Relaxed point defects in LuFe2 (Fd-3m)

Each is one defect in a periodic cell, named by the atoms that it adds and removes. Nearby atoms may have rearranged, and its site needn't be the most stable one. Unless it was free, the lattice is the bulk crystal's, which may come from another functional.

One Lu vacancy (Fe32Lu15, net moment 65.7 μB), relaxed in r2SCAN:
47
Lattice="-7.2132 7.2132 0 0 -7.2132 -7.2132 -7.2132 0 7.2132" pbc="T T T"
Lu -0.555 -4.855 -4.855
Lu -4.855 -0.555 -4.855
Fe -3.609 -3.609 -3.609
Fe -7.277 -0.064 -3.51
Lu -6.232 -2.705 -2.705
Lu -9.918 0.981 -2.705
Fe -3.609 -1.801 -1.801
Fe -5.415 0.005 -1.803
Fe -7.208 1.798 -1.803
Fe -9.014 3.605 -1.801
Lu -8.117 -0.904 -0.904
Lu -4.506 2.707 -0.904
Lu -4.855 -4.855 -0.555
Lu -0.555 -0.555 -0.555
Fe -7.277 -3.51 -0.064
Fe -10.723 -0.064 -0.064
Fe -5.415 -1.803 0.005
Fe -3.607 0.005 0.005
Fe -9.016 1.798 0.005
Fe -7.208 3.606 0.005
Lu -9.918 4.508 0.822
Lu -6.312 0.902 0.902
Lu -9.918 -2.705 0.981
Fe -7.208 -1.803 1.798
Fe -9.016 0.005 1.798
Fe -3.607 1.798 1.798
Fe -5.415 3.606 1.798
Fe -10.723 1.867 1.867
Fe -12.559 3.703 1.867
Fe -7.277 5.313 1.867
Fe -9.113 7.149 1.867
Lu -4.506 -0.904 2.707
Lu -8.117 2.707 2.707
Fe -9.014 -1.801 3.605
Fe -7.208 0.005 3.606
Fe -5.415 1.798 3.606
Fe -10.81 3.617 3.617
Fe -9.027 5.4 3.617
Fe -12.559 1.867 3.703
Lu -9.918 0.822 4.508
Lu -13.604 4.508 4.508
Fe -7.277 1.867 5.313
Fe -12.559 7.149 5.313
Fe -9.027 3.617 5.4
Fe -10.81 5.4 5.4
Fe -9.113 1.867 7.149
Fe -12.559 5.313 7.149

One Fe vacancy (Fe31Lu16, net moment 60.6 μB), relaxed in r2SCAN:
47
Lattice="-7.2132 7.2132 0 0 -7.2132 -7.2132 -7.2132 0 7.2132" pbc="T T T"
Lu -0.906 -4.508 -4.508
Lu -4.508 -0.906 -4.508
Fe -3.607 -3.607 -3.607
Fe -1.802 -1.802 -3.6
Fe -8.935 -1.722 -3.594
Fe -7.213 0 -3.607
Fe -5.491 1.722 -3.619
Lu -6.307 -2.705 -2.705
Lu -9.918 0.906 -2.705
Fe -1.802 -3.6 -1.802
Fe -3.6 -1.802 -1.802
Fe -5.388 0.01 -1.798
Fe -7.204 1.825 -1.798
Fe -8.935 -3.594 -1.722
Fe -10.807 -1.722 -1.722
Lu -4.508 -4.508 -0.906
Lu -8.102 -0.889 -0.889
Lu -0.905 -0.905 -0.905
Lu -4.504 2.709 -0.889
Fe -7.213 -3.607 0
Fe -5.388 -1.798 0.01
Fe -10.82 0 0
Fe -3.607 0 0
Fe -9.011 1.825 0.01
Fe -1.825 1.798 -0.01
Fe -7.213 3.607 0
Fe -5.415 5.388 -0.01
Lu -9.918 -2.705 0.906
Lu -13.538 0.889 0.889
Lu -6.308 0.905 0.905
Lu -9.922 4.504 0.889
Fe -5.491 -3.619 1.722
Fe -10.832 1.722 1.722
Fe -7.204 -1.798 1.825
Fe -9.011 0.01 1.825
Fe -1.825 -0.01 1.798
Fe -3.613 1.802 1.802
Fe -5.411 3.6 1.802
Fe -7.223 5.388 1.798
Lu -4.504 -0.889 2.709
Lu -8.102 2.709 2.709
Fe -7.213 0 3.607
Fe -5.411 1.802 3.6
Lu -9.922 0.889 4.504
Lu -13.537 4.504 4.504
Fe -5.415 -0.01 5.388
Fe -7.223 1.798 5.388
